Relaxed structures: amorphous Al0.9Ho0.1O0.91N0.39 on GaN

The learned potential PET-MAD made the insulator by melting and quenching. DFT then relaxed each cell, the stacks only partly.

A periodic stack with two interfaces, and hydrogen caps where the channel is cut (Al54Ga120H18Ho6N146O60), relaxed in r2SCAN:
404
Lattice="9.5674 5.5237 0 -9.5674 5.5237 0 0 0 47.7514" pbc="T T T"
Ga -4.775 2.77 0.04
Ga 0.074 5.501 0.027
Ga -6.431 5.497 0.086
Ga -3.187 5.452 0.121
Ga -1.595 2.736 0.216
Ga 1.55 2.803 0.209
N 3.182 7.332 0.499
N 3.181 1.838 0.649
N 4.836 4.586 0.575
N 1.698 4.659 0.633
N -3.199 7.321 0.644
N 0.013 7.338 0.615
N -1.574 10.046 0.591
N 1.557 10.096 0.645
N -0.01 1.782 0.71
N -4.827 4.597 0.683
N -1.545 4.596 0.695
N 6.375 7.342 0.716
Ga 4.779 4.607 2.538
Ga 3.175 7.347 2.503
Ga 0 1.822 2.643
Ga -4.795 4.598 2.625
Ga -1.581 4.612 2.634
Ga 1.62 4.632 2.58
Ga -6.368 7.365 2.605
Ga -3.191 7.371 2.591
Ga 0.005 7.369 2.565
Ga 6.369 7.356 2.635
Ga -1.593 10.114 2.568
Ga 1.582 10.114 2.584
N 0 0 3.237
N -4.784 2.762 3.237
N -1.595 2.762 3.237
N 1.595 2.762 3.237
N 4.784 2.762 3.237
N -6.378 5.524 3.237
N -3.189 5.524 3.237
N 0 5.524 3.237
N 3.189 5.524 3.237
N 6.378 5.524 3.237
N -1.595 8.286 3.237
N 1.595 8.286 3.237
Ga 0 0 5.194
Ga -4.784 2.762 5.194
Ga -1.595 2.762 5.194
Ga 1.595 2.762 5.194
Ga 4.784 2.762 5.194
Ga -6.378 5.524 5.194
Ga -3.189 5.524 5.194
Ga 0 5.524 5.194
Ga 3.189 5.524 5.194
Ga 6.378 5.524 5.194
Ga -1.595 8.286 5.194
Ga 1.595 8.286 5.194
N -3.189 1.841 5.835
N 0 1.841 5.835
N 3.189 1.841 5.835
N -7.973 4.603 5.835
N -4.784 4.603 5.835
N -1.595 4.603 5.835
N 1.595 4.603 5.835
N 4.784 4.603 5.835
N 7.973 4.603 5.835
N -3.189 7.365 5.835
N 0 7.365 5.835
N 3.189 7.365 5.835
Ga -3.189 1.841 7.792
Ga 0 1.841 7.792
Ga 3.189 1.841 7.792
Ga -7.973 4.603 7.792
Ga -4.784 4.603 7.792
Ga -1.595 4.603 7.792
Ga 1.595 4.603 7.792
Ga 4.784 4.603 7.792
Ga 7.973 4.603 7.792
Ga -3.189 7.365 7.792
Ga 0 7.365 7.792
Ga 3.189 7.365 7.792
N 0 0 8.432
N -4.784 2.762 8.432
N -1.595 2.762 8.432
N 1.595 2.762 8.432
N 4.784 2.762 8.432
N -6.378 5.524 8.432
N -3.189 5.524 8.432
N 0 5.524 8.432
N 3.189 5.524 8.432
N 6.378 5.524 8.432
N -1.595 8.286 8.432
N 1.595 8.286 8.432
Ga 0 0 10.389
Ga -4.784 2.762 10.389
Ga -1.595 2.762 10.389
Ga 1.595 2.762 10.389
Ga 4.784 2.762 10.389
Ga -6.378 5.524 10.389
Ga -3.189 5.524 10.389
Ga 0 5.524 10.389
Ga 3.189 5.524 10.389
Ga 6.378 5.524 10.389
Ga -1.595 8.286 10.389
Ga 1.595 8.286 10.389
N -3.189 1.841 11.029
N 0 1.841 11.029
N 3.189 1.841 11.029
N -7.973 4.603 11.029
N -4.784 4.603 11.029
N -1.595 4.603 11.029
N 1.595 4.603 11.029
N 4.784 4.603 11.029
N 7.973 4.603 11.029
N -3.189 7.365 11.029
N 0 7.365 11.029
N 3.189 7.365 11.029
H -3.189 1.841 12.049
H 0 1.841 12.049
H 3.189 1.841 12.049
H -7.973 4.603 12.049
H -1.595 4.603 12.049
H 4.784 4.603 12.049
H -3.189 7.365 12.049
H 0 7.365 12.049
H 3.189 7.365 12.049
H -3.189 1.841 16.009
H 0 1.841 16.009
H 3.189 1.841 16.009
H -7.973 4.603 16.009
H -1.595 4.603 16.009
H 4.784 4.603 16.009
H -3.189 7.365 16.009
H 0 7.365 16.009
H 3.189 7.365 16.009
N -3.189 1.841 17.029
N 0 1.841 17.029
N 3.189 1.841 17.029
N -7.973 4.603 17.029
N -4.784 4.603 17.029
N -1.595 4.603 17.029
N 1.595 4.603 17.029
N 4.784 4.603 17.029
N 7.973 4.603 17.029
N -3.189 7.365 17.029
N 0 7.365 17.029
N 3.189 7.365 17.029
Ga 0 0 17.669
Ga -4.784 2.762 17.669
Ga -1.595 2.762 17.669
Ga 1.595 2.762 17.669
Ga 4.784 2.762 17.669
Ga -6.378 5.524 17.669
Ga -3.189 5.524 17.669
Ga 0 5.524 17.669
Ga 3.189 5.524 17.669
Ga 6.378 5.524 17.669
Ga -1.595 8.286 17.669
Ga 1.595 8.286 17.669
N 0 0 19.626
N -4.784 2.762 19.626
N -1.595 2.762 19.626
N 1.595 2.762 19.626
N 4.784 2.762 19.626
N -6.378 5.524 19.626
N -3.189 5.524 19.626
N 0 5.524 19.626
N 3.189 5.524 19.626
N 6.378 5.524 19.626
N -1.595 8.286 19.626
N 1.595 8.286 19.626
Ga -3.189 1.841 20.266
Ga 0 1.841 20.266
Ga 3.189 1.841 20.266
Ga -7.973 4.603 20.266
Ga -4.784 4.603 20.266
Ga -1.595 4.603 20.266
Ga 1.595 4.603 20.266
Ga 4.784 4.603 20.266
Ga 7.973 4.603 20.266
Ga -3.189 7.365 20.266
Ga 0 7.365 20.266
Ga 3.189 7.365 20.266
N -3.189 1.841 22.223
N 0 1.841 22.223
N 3.189 1.841 22.223
N -7.973 4.603 22.223
N -4.784 4.603 22.223
N -1.595 4.603 22.223
N 1.595 4.603 22.223
N 4.784 4.603 22.223
N 7.973 4.603 22.223
N -3.189 7.365 22.223
N 0 7.365 22.223
N 3.189 7.365 22.223
Ga 0 0 22.863
Ga -4.784 2.762 22.863
Ga -1.595 2.762 22.863
Ga 1.595 2.762 22.863
Ga 4.784 2.762 22.863
Ga -6.378 5.524 22.863
Ga -3.189 5.524 22.863
Ga 0 5.524 22.863
Ga 3.189 5.524 22.863
Ga 6.378 5.524 22.863
Ga -1.595 8.286 22.863
Ga 1.595 8.286 22.863
N 0 0 24.82
N -4.784 2.762 24.82
N -1.595 2.762 24.82
N 1.595 2.762 24.82
N 4.784 2.762 24.82
N -6.378 5.524 24.82
N -3.189 5.524 24.82
N 0 5.524 24.82
N 3.189 5.524 24.82
N 6.378 5.524 24.82
N -1.595 8.286 24.82
N 1.595 8.286 24.82
Ga 1.59 4.616 25.434
Ga 4.783 4.604 25.447
Ga -3.189 1.849 25.458
Ga 0.004 1.846 25.452
Ga -4.787 4.617 25.482
Ga -1.61 4.609 25.466
Ga 7.97 4.608 25.453
Ga -6.373 7.359 25.461
Ga -3.188 7.362 25.475
Ga 0.011 7.37 25.505
Ga 3.179 7.373 25.481
Ga 1.598 10.111 25.507
N 3.201 1.849 27.404
N -3.196 1.883 27.404
N 0.045 1.869 27.396
N -1.657 4.628 27.391
N 4.767 4.633 27.39
N 7.957 4.646 27.393
N -4.831 4.653 27.433
N 1.579 4.668 27.37
N -3.187 7.391 27.415
N 3.174 7.387 27.442
N 0.013 7.373 27.487
N 1.576 10.079 27.484
Ga 0.002 0.011 27.998
Ga -4.788 2.82 28.001
Ga 1.64 2.826 27.964
Ga 4.788 2.795 28.046
Ga -0.051 5.51 28.04
Ga 3.175 5.546 27.991
Ga 6.355 5.566 28.026
Ga -1.587 8.31 28.036
Ga -1.57 2.793 28.052
Ga -6.44 5.55 28.135
Ga -3.237 5.564 28.154
Ga 1.59 8.238 28.306
O 1.936 3.272 29.756
O -0.26 5.165 29.843
O -0.086 0.164 29.886
N -1.423 2.781 29.947
O 4.591 8.254 29.894
O -1.637 8.564 29.859
N 4.83 2.865 29.972
O 3.398 5.543 29.982
N 6.345 5.633 29.989
N -3.339 5.542 30.088
N -6.497 5.584 30.091
N 1.751 8.122 30.26
Al -1.596 1.019 30.446
Al -1.858 4.545 30.441
Al 6.432 3.748 30.519
Al 4.828 6.602 30.548
Al -4.834 6.542 30.56
Al -6.337 3.76 30.703
Al 3.357 3.793 30.705
Al 0.49 3.612 30.85
Al -8.2 6.06 30.983
Al 2.176 6.571 31.317
O 0.962 2.087 31.708
Ho -0.244 8.645 31.667
O 1.39 4.968 31.794
O -2.537 9.211 32.147
O -1.543 0.979 32.18
N -1.255 4.341 32.219
N 3.957 6.807 32.181
O -4.806 6.869 32.27
O -5.789 4.033 32.408
N 1.072 10.382 32.386
O 3.796 3.847 32.495
Al -1.604 2.645 32.837
O 1.111 7.151 32.763
Al -0.013 5.542 32.959
Ho -3.2 5.549 33.105
Al 4.036 5.41 33.34
Al 4.556 8.224 33.288
Al -0.219 0.327 33.418
O -1.33 6.86 33.352
Al -5.588 7.746 33.613
Al -7.015 4.819 33.737
N -3.238 2.843 33.814
Al 6.622 4.148 33.753
O 5.608 5.594 34.114
N -0.609 2.031 34.308
O -5.523 5.822 34.363
Al 1.643 7.341 34.445
N 8.088 4.904 34.523
O 2.762 5.808 34.538
O -4.171 8.497 34.469
O 2.411 2.783 34.645
O 0.312 4.917 34.694
O 3.013 8.546 34.653
Al 7.064 6.606 34.785
N -8.292 5.488 34.971
Al 1.021 1.737 35.204
Al 1.931 4.419 35.201
Al -1.389 7.131 35.237
N -2.684 5.671 35.318
Ho -1.525 3.757 35.505
N 0.31 7.979 35.499
Al -0.051 9.864 35.651
Al -4.496 5.573 35.881
Al -4.053 8.362 36.236
O -2.286 8.312 36.386
N -2.452 1.853 36.565
O -4.878 3.938 36.58
Al 3.125 8.54 36.563
O 0.356 2.532 36.828
N -5.003 6.995 36.829
O 4.077 6.992 36.815
O 2.411 4.43 36.957
O 5.465 4.477 37.114
Al -4.024 2.462 37.198
N -0.575 10.577 37.352
Al -0.925 1.316 37.506
Al 3.908 5.361 37.506
Al -2.21 9.714 37.51
Al 1.395 3.335 38.093
O 2.311 8.672 38.116
Al -5.641 7.373 38.387
O -4.072 2.586 38.94
N 2.267 2.03 38.969
O -2.209 6.213 39.088
O -1.148 1.84 39.241
O 3.492 5.671 39.204
O -1.968 9.205 39.162
Ho 0.528 9.359 39.159
O -4.507 8.303 39.293
N 0.526 4.369 39.483
Al -2.845 7.728 39.643
Al -0.715 5.823 39.796
Al -2.79 2.01 39.944
Ho 3.479 7.923 40.118
O 0.069 7.442 40.161
Al 2.19 5.051 40.287
Al -0.369 2.967 40.574
Al 2.6 2.138 40.766
O 2.083 9.55 40.774
Ho 5.192 4.332 41.034
O 3.07 3.819 41.109
O 5.769 6.609 41.106
O -2.097 3.035 41.227
O -3.118 8.032 41.33
O 2.134 6.451 41.379
O 0.901 2.12 41.519
O -0.735 5.499 41.573
N -5.879 6.536 41.702
Al 0.487 6.865 41.828
O -5.127 3.44 41.948
Al -6.449 4.828 42.01
Al -3.571 2.518 42.318
Al -4.313 7.309 42.451
O 5.012 3.593 43.075
Al -1.627 5.758 43.117
Al 1.396 1.594 43.18
O -7.803 5.31 43.439
N -3.277 6.326 43.537
O -0.204 7 43.458
N -3.062 2.039 43.978
O 2.69 2.571 43.969
O -0.037 2.077 44.107
O -1.394 4.372 44.16
Al 4.143 3.827 44.572
Al -1.415 1.256 45.044
Al -2.896 3.67 45.123
Al 1.34 10.23 45.137
Al -0.021 3.666 45.174
Al 5.32 6.693 45.199
Al -0.026 7.2 45.23
Al -3.342 6.867 45.25
N 3.963 5.436 45.506
Al 2.865 1.857 45.573
N 1.16 8.502 45.73
O -0.12 0.09 45.792
N -4.896 7.923 45.799
O 0.228 5.458 45.885
O 6.785 5.905 45.946
O -1.73 7.604 45.87
O -4.376 2.792 45.997
O -3.251 5.24 46.038
O -6.912 5.679 45.988
O -1.448 2.84 46.092
O 1.468 2.901 46.12
Ga 3.326 5.507 47.38
Ga 1.574 8.288 47.569
Ga 6.445 5.511 47.745
Ga -1.598 8.188 47.701
Ga -4.764 8.267 47.696
Ga -0.018 11.013 47.703

A periodic stack with two interfaces, and hydrogen caps where the channel is cut (Al54Ga120H18Ho6N146O60), relaxed in r2SCAN:
404
Lattice="9.5674 5.5237 0 -9.5674 5.5237 0 0 0 47.9042" pbc="T T T"
Ga -4.766 2.789 0.042
Ga 3.295 5.528 0.001
Ga 6.462 5.472 0.032
Ga -6.321 5.523 0.143
Ga 1.639 8.248 0.083
Ga 0.052 11.007 0.12
Ga -1.552 2.746 0.298
N 1.669 4.548 0.499
N -1.534 4.603 0.582
N 4.85 4.593 0.642
N 0.046 7.282 0.624
N -6.3 7.387 0.609
N 6.401 7.35 0.608
N 0.047 1.827 0.653
N -4.712 4.601 0.691
N -3.136 7.388 0.662
N 3.243 7.355 0.686
N -1.531 10.087 0.689
N 1.643 10.087 0.705
Ga 1.604 4.593 2.527
Ga 0.026 1.837 2.625
Ga 3.209 1.862 2.555
Ga -4.77 4.608 2.611
Ga -1.591 4.633 2.592
Ga 4.79 4.586 2.572
Ga -3.193 7.378 2.568
Ga -0.004 7.353 2.578
Ga 3.194 7.361 2.615
Ga 6.364 7.353 2.619
Ga -1.591 10.112 2.615
Ga 1.604 10.117 2.635
N 0 0 3.237
N -4.784 2.762 3.237
N -1.595 2.762 3.237
N 1.595 2.762 3.237
N 4.784 2.762 3.237
N -6.378 5.524 3.237
N -3.189 5.524 3.237
N 0 5.524 3.237
N 3.189 5.524 3.237
N 6.378 5.524 3.237
N -1.595 8.286 3.237
N 1.595 8.286 3.237
Ga 0 0 5.194
Ga -4.784 2.762 5.194
Ga -1.595 2.762 5.194
Ga 1.595 2.762 5.194
Ga 4.784 2.762 5.194
Ga -6.378 5.524 5.194
Ga -3.189 5.524 5.194
Ga 0 5.524 5.194
Ga 3.189 5.524 5.194
Ga 6.378 5.524 5.194
Ga -1.595 8.286 5.194
Ga 1.595 8.286 5.194
N -3.189 1.841 5.835
N 0 1.841 5.835
N 3.189 1.841 5.835
N -7.973 4.603 5.835
N -4.784 4.603 5.835
N -1.595 4.603 5.835
N 1.595 4.603 5.835
N 4.784 4.603 5.835
N 7.973 4.603 5.835
N -3.189 7.365 5.835
N 0 7.365 5.835
N 3.189 7.365 5.835
Ga -3.189 1.841 7.792
Ga 0 1.841 7.792
Ga 3.189 1.841 7.792
Ga -7.973 4.603 7.792
Ga -4.784 4.603 7.792
Ga -1.595 4.603 7.792
Ga 1.595 4.603 7.792
Ga 4.784 4.603 7.792
Ga 7.973 4.603 7.792
Ga -3.189 7.365 7.792
Ga 0 7.365 7.792
Ga 3.189 7.365 7.792
N 0 0 8.432
N -4.784 2.762 8.432
N -1.595 2.762 8.432
N 1.595 2.762 8.432
N 4.784 2.762 8.432
N -6.378 5.524 8.432
N -3.189 5.524 8.432
N 0 5.524 8.432
N 3.189 5.524 8.432
N 6.378 5.524 8.432
N -1.595 8.286 8.432
N 1.595 8.286 8.432
Ga 0 0 10.389
Ga -4.784 2.762 10.389
Ga -1.595 2.762 10.389
Ga 1.595 2.762 10.389
Ga 4.784 2.762 10.389
Ga -6.378 5.524 10.389
Ga -3.189 5.524 10.389
Ga 0 5.524 10.389
Ga 3.189 5.524 10.389
Ga 6.378 5.524 10.389
Ga -1.595 8.286 10.389
Ga 1.595 8.286 10.389
N -3.189 1.841 11.029
N 0 1.841 11.029
N 3.189 1.841 11.029
N -7.973 4.603 11.029
N -4.784 4.603 11.029
N -1.595 4.603 11.029
N 1.595 4.603 11.029
N 4.784 4.603 11.029
N 7.973 4.603 11.029
N -3.189 7.365 11.029
N 0 7.365 11.029
N 3.189 7.365 11.029
H -3.189 1.841 12.049
H 0 1.841 12.049
H 3.189 1.841 12.049
H -7.973 4.603 12.049
H -1.595 4.603 12.049
H 4.784 4.603 12.049
H -3.189 7.365 12.049
H 0 7.365 12.049
H 3.189 7.365 12.049
H -3.189 1.841 16.009
H 0 1.841 16.009
H 3.189 1.841 16.009
H -7.973 4.603 16.009
H -1.595 4.603 16.009
H 4.784 4.603 16.009
H -3.189 7.365 16.009
H 0 7.365 16.009
H 3.189 7.365 16.009
N -3.189 1.841 17.029
N 0 1.841 17.029
N 3.189 1.841 17.029
N -7.973 4.603 17.029
N -4.784 4.603 17.029
N -1.595 4.603 17.029
N 1.595 4.603 17.029
N 4.784 4.603 17.029
N 7.973 4.603 17.029
N -3.189 7.365 17.029
N 0 7.365 17.029
N 3.189 7.365 17.029
Ga 0 0 17.669
Ga -4.784 2.762 17.669
Ga -1.595 2.762 17.669
Ga 1.595 2.762 17.669
Ga 4.784 2.762 17.669
Ga -6.378 5.524 17.669
Ga -3.189 5.524 17.669
Ga 0 5.524 17.669
Ga 3.189 5.524 17.669
Ga 6.378 5.524 17.669
Ga -1.595 8.286 17.669
Ga 1.595 8.286 17.669
N 0 0 19.626
N -4.784 2.762 19.626
N -1.595 2.762 19.626
N 1.595 2.762 19.626
N 4.784 2.762 19.626
N -6.378 5.524 19.626
N -3.189 5.524 19.626
N 0 5.524 19.626
N 3.189 5.524 19.626
N 6.378 5.524 19.626
N -1.595 8.286 19.626
N 1.595 8.286 19.626
Ga -3.189 1.841 20.266
Ga 0 1.841 20.266
Ga 3.189 1.841 20.266
Ga -7.973 4.603 20.266
Ga -4.784 4.603 20.266
Ga -1.595 4.603 20.266
Ga 1.595 4.603 20.266
Ga 4.784 4.603 20.266
Ga 7.973 4.603 20.266
Ga -3.189 7.365 20.266
Ga 0 7.365 20.266
Ga 3.189 7.365 20.266
N -3.189 1.841 22.223
N 0 1.841 22.223
N 3.189 1.841 22.223
N -7.973 4.603 22.223
N -4.784 4.603 22.223
N -1.595 4.603 22.223
N 1.595 4.603 22.223
N 4.784 4.603 22.223
N 7.973 4.603 22.223
N -3.189 7.365 22.223
N 0 7.365 22.223
N 3.189 7.365 22.223
Ga 0 0 22.863
Ga -4.784 2.762 22.863
Ga -1.595 2.762 22.863
Ga 1.595 2.762 22.863
Ga 4.784 2.762 22.863
Ga -6.378 5.524 22.863
Ga -3.189 5.524 22.863
Ga 0 5.524 22.863
Ga 3.189 5.524 22.863
Ga 6.378 5.524 22.863
Ga -1.595 8.286 22.863
Ga 1.595 8.286 22.863
N 0 0 24.82
N -4.784 2.762 24.82
N -1.595 2.762 24.82
N 1.595 2.762 24.82
N 4.784 2.762 24.82
N -6.378 5.524 24.82
N -3.189 5.524 24.82
N 0 5.524 24.82
N 3.189 5.524 24.82
N 6.378 5.524 24.82
N -1.595 8.286 24.82
N 1.595 8.286 24.82
Ga -4.775 4.614 25.45
Ga 4.792 4.592 25.404
Ga 3.186 7.393 25.438
Ga -1.599 10.12 25.447
Ga -0.011 1.836 25.503
Ga -3.174 1.86 25.455
Ga 3.189 1.855 25.467
Ga -1.6 4.613 25.547
Ga 1.553 4.598 25.469
Ga -3.208 7.355 25.479
Ga -0.01 7.356 25.52
Ga 1.573 10.122 25.48
N 4.736 4.634 27.335
N -3.17 1.896 27.376
N 3.154 1.884 27.4
N -4.825 4.618 27.368
N 7.877 4.584 27.375
N -3.303 7.356 27.398
N 3.166 7.4 27.428
N 1.499 10.112 27.43
N -0.024 1.819 27.458
N 1.508 4.64 27.471
N -1.627 4.654 27.508
N -0.062 7.376 27.485
Ga 3.138 5.538 27.713
Ga -6.445 5.546 27.912
Ga 6.321 5.573 27.915
Ga -4.767 2.79 27.981
Ga -1.723 8.261 28.019
Ga 1.567 2.755 28.077
Ga 4.721 2.822 28.137
Ga 9.436 5.488 28.086
Ga 1.542 8.281 28.144
Ga -1.571 2.803 28.215
Ga -3.273 5.544 28.164
Ga -0.08 5.584 28.332
O -6.441 5.374 29.717
O 6.069 5.862 29.722
O -4.503 2.978 29.828
O -2.144 8.205 29.827
O 1.594 2.904 29.91
O -0.428 10.601 29.894
N 4.658 3.192 29.978
O 1.63 8.104 29.959
N -1.525 2.812 30.104
N -3.535 5.638 30.104
N -0.12 5.586 30.294
Al -3.134 1.969 30.52
Al -5.053 4.57 30.466
Al -3.729 7.441 30.846
Al -1.425 9.424 30.849
Al 5.197 4.848 30.903
Al 0.092 3.574 30.957
Al -1.881 5.36 31.05
Al 3.056 3.025 31.097
Ho -8.116 4.841 31.107
Al 0.689 7.188 31.166
O 6.557 4.094 31.842
O 3.65 4.775 31.776
O -6.026 4.192 31.885
N -0.109 8.732 31.881
O 5.754 6.796 31.982
O -5.414 7.33 32.036
O -2.447 6.745 32.117
N 1.502 3.376 32.33
O -1.221 4.192 32.274
O 1.517 6.607 32.728
Al 2.223 4.968 32.821
O -8.479 6.062 32.818
Al -6.225 3.954 33.544
Al 1.252 2.068 33.613
Al 6.394 4.149 33.616
Al 5.371 7.119 33.635
Al -0.147 9.115 33.611
Al -2.186 6.93 33.845
Al -5.33 7.079 33.763
Al -1.501 3.676 33.898
O 8.07 4.727 33.976
O 3.728 7.797 33.993
O 1.619 9.268 34.143
O -5.144 5.252 34.216
N -3.725 7.965 34.282
N -3.116 2.881 34.397
O 5.502 5.476 34.392
Al 2.153 7.052 34.501
O 2.402 5.236 34.619
O -2.158 5.317 34.577
O -0.795 7.747 34.62
O -0.094 2.837 34.671
N 2.737 2.049 34.919
Al -3.696 4.554 34.991
Al 8.033 5.254 35.66
Al 2.469 3.844 35.769
Al 1.49 9.541 35.941
Al -4.073 8.278 36.097
O 1.745 7.758 36.16
Al -3.189 2.311 36.254
Al 5.24 5.283 36.26
O 4.131 3.9 36.406
N -1.591 1.393 36.495
N 6.754 4.061 36.519
Al -6.331 6.524 36.463
N -0.073 10.13 36.53
Al -0.114 2.521 36.555
O -6.68 4.795 36.578
O -4.529 6.622 36.647
O -3.603 4.047 36.679
N 4.923 6.941 36.745
Ho -1.014 8.187 36.903
N 1.141 3.807 37.067
Ho 3.45 8.152 37.741
Al -3.951 5.31 37.874
Al 8.568 5.873 38.065
O -6.651 7.166 38.083
O -2.443 6.064 38.236
Al 1.642 2.777 38.505
N 0.207 1.608 38.576
O 2.81 6.303 38.805
O 6.909 6.051 38.93
O -0.376 7.385 38.934
N -5.099 4.511 39.054
O -0.926 9.883 39.116
O 1.756 9.09 39.204
Ho 0.852 5.577 39.351
Ho -7.087 5.496 39.505
Al -1.999 6.876 39.681
Al 7.002 4.434 39.841
Al 0.215 8.772 39.886
O -3.007 8.275 40.019
N 1.361 3.519 40.256
Al 0.023 2.142 40.373
Al 3.431 6.449 40.413
Al 6.689 7.023 40.394
O -1.652 2.793 40.722
Al -4.865 3.784 40.721
N 4.926 7.425 40.886
N -1.264 6.006 41.118
O 1.795 6.733 41.105
O 3.855 4.943 41.315
N 0.412 0.636 41.397
N 6.943 5.435 41.422
O -6.344 4.623 41.575
O -3.592 4.596 41.604
O -0.475 8.791 41.564
Al 2.553 3.719 41.744
Al -1.845 4.35 41.733
Al 8.648 5.034 42.128
N 3.186 2.054 42.184
Al 5.284 5.682 42.161
Al -7.694 6.392 42.4
Ho -4.458 6.448 42.447
Al -1.194 7.327 42.41
Al 1.834 6.618 42.834
O 1.715 4.817 43.153
Al -6.537 4.056 43.262
O -1.097 4.073 43.293
O -2.685 7.351 43.462
O 0.126 6.815 43.644
N 2.86 7.832 43.67
O -7.727 5.366 43.837
O 5.049 5.501 43.807
O -1.087 10.235 43.784
O -5.106 4.907 43.864
Al 0.164 4.866 44.081
Al 5.131 4.816 45.349
Al -3.018 7.442 45.289
Al 0.142 7.305 45.419
Al 3.337 7.441 45.364
Al -1.329 10.093 45.426
Al -7.927 6.034 45.473
Al -4.815 4.805 45.552
N 5.185 3.056 45.849
O 0.131 5.52 45.826
O 1.489 2.174 45.985
N -3.358 5.751 46.004
N -1.354 8.244 45.952
O -5.019 3.051 46.095
O 6.75 5.384 46.096
O 3.792 5.855 46.118
O -6.43 5.375 46.209
O 1.69 7.822 46.155
O 0.146 10.813 46.181
Ga 1.675 2.676 47.721
Ga -4.688 8.287 47.678
Ga 0.077 5.452 47.774
Ga -3.153 5.586 47.823
Ga -1.544 8.244 47.878
